Relaxed crystal structures

Sc5Bi3 (Pnma), relaxed in r2SCAN:
{"group": "Pnma", "cell": {"a": 11.322, "b": 8.936, "c": 7.814}, "sites": [["Sc", "4c", 0.006, 0.25, 0.0207], ["Sc", "4c", 0.231, 0.25, 0.324], ["Sc", "4c", 0.2878, 0.25, 0.8393], ["Sc", "8d", 0.065, 0.0645, 0.6932], ["Bi", "4c", 0.4746, 0.25, 0.0982], ["Bi", "8d", 0.1755, 0.5091, 0.064]]}
